Relaxed crystal structures

Ru2NbIn (Fm-3m), relaxed in r2SCAN:
{"group": "Fm-3m", "cell": {"a": 6.34}, "sites": [["Nb", "4a", 0, 0, 0], ["Ru", "8c", 0.25, 0.25, 0.25], ["In", "4b", 0.5, 0.5, 0.5]]}

ScRh2In (Fm-3m), relaxed in r2SCAN:
{"group": "Fm-3m", "cell": {"a": 6.392}, "sites": [["Sc", "4a", 0, 0, 0], ["Rh", "8c", 0.25, 0.25, 0.25], ["In", "4b", 0.5, 0.5, 0.5]]}

Y2RuIn (Fm-3m), relaxed in r2SCAN:
{"group": "Fm-3m", "cell": {"a": 7.149}, "sites": [["Ru", "4a", 0, 0, 0], ["Y", "8c", 0.25, 0.25, 0.25], ["In", "4b", 0.5, 0.5, 0.5]]}

Y2PdIn (Fm-3m), relaxed in PBEsol:
{"group": "Fm-3m", "cell": {"a": 7.202}, "sites": [["Pd", "4a", 0, 0, 0], ["Y", "8c", 0.25, 0.25, 0.25], ["In", "4b", 0.5, 0.5, 0.5]]}

Y2PdAl (Fm-3m), relaxed in r2SCAN:
{"group": "Fm-3m", "cell": {"a": 7.151}, "sites": [["Pd", "4a", 0, 0, 0], ["Y", "8c", 0.25, 0.25, 0.25], ["Al", "4b", 0.5, 0.5, 0.5]]}

Y2AuIn (Fm-3m), relaxed in r2SCAN:
{"group": "Fm-3m", "cell": {"a": 7.367}, "sites": [["Au", "4a", 0, 0, 0], ["Y", "8c", 0.25, 0.25, 0.25], ["In", "4b", 0.5, 0.5, 0.5]]}

InZrTe2 (P-6m2), relaxed in r2SCAN:
{"group": "P-6m2", "cell": {"a": 3.978, "c": 8.583}, "sites": [["Zr", "1a", 0, 0, 0], ["Te", "2h", "1/3", "2/3", 0.2156], ["In", "1f", "2/3", "1/3", 0.5]]}

InZrTe2 (R-3m), relaxed in r2SCAN:
{"group": "R-3m", "cell": {"a": 4.054, "c": 25.1}, "sites": [["In", "3a", 0, 0, 0], ["Zr", "3b", 0, 0, 0.5], ["Te", "6c", 0, 0, 0.2381]]}

La2ThIn (P4/mmm), relaxed in r2SCAN:
{"group": "P4/mmm", "cell": {"a": 4.984, "c": 5.102}, "sites": [["In", "1a", 0, 0, 0], ["Th", "1c", 0.5, 0.5, 0], ["La", "2e", 0, 0.5, 0.5]]}

LaY2In (P4/mmm), relaxed in r2SCAN:
{"group": "P4/mmm", "cell": {"a": 4.998, "c": 4.881}, "sites": [["In", "1a", 0, 0, 0], ["La", "1c", 0.5, 0.5, 0], ["Y", "2e", 0, 0.5, 0.5]]}

Sc2IrIn (Fm-3m), relaxed in PBE:
{"group": "Fm-3m", "cell": {"a": 6.767}, "sites": [["Ir", "4a", 0, 0, 0], ["Sc", "8c", 0.25, 0.25, 0.25], ["In", "4b", 0.5, 0.5, 0.5]]}

Sc2RuIn (Fm-3m), relaxed in PBE:
{"group": "Fm-3m", "cell": {"a": 6.757}, "sites": [["Ru", "4a", 0, 0, 0], ["Sc", "8c", 0.25, 0.25, 0.25], ["In", "4b", 0.5, 0.5, 0.5]]}

Y2RuIn (P4/mmm), relaxed in PBE:
{"group": "P4/mmm", "cell": {"a": 3.485, "c": 7.738}, "sites": [["Ru", "1a", 0, 0, 0], ["In", "1b", 0, 0, 0.5], ["Y", "2h", 0.5, 0.5, 0.212]]}

Y2RhIn (P4/mmm), relaxed in r2SCAN:
{"group": "P4/mmm", "cell": {"a": 3.456, "c": 7.828}, "sites": [["Rh", "1a", 0, 0, 0], ["In", "1b", 0, 0, 0.5], ["Y", "2h", 0.5, 0.5, 0.2143]]}

La2RuIn (P4/mmm), relaxed in PBE:
{"group": "P4/mmm", "cell": {"a": 3.505, "c": 8.794}, "sites": [["Ru", "1a", 0, 0, 0], ["In", "1b", 0, 0, 0.5], ["La", "2h", 0.5, 0.5, 0.2022]]}
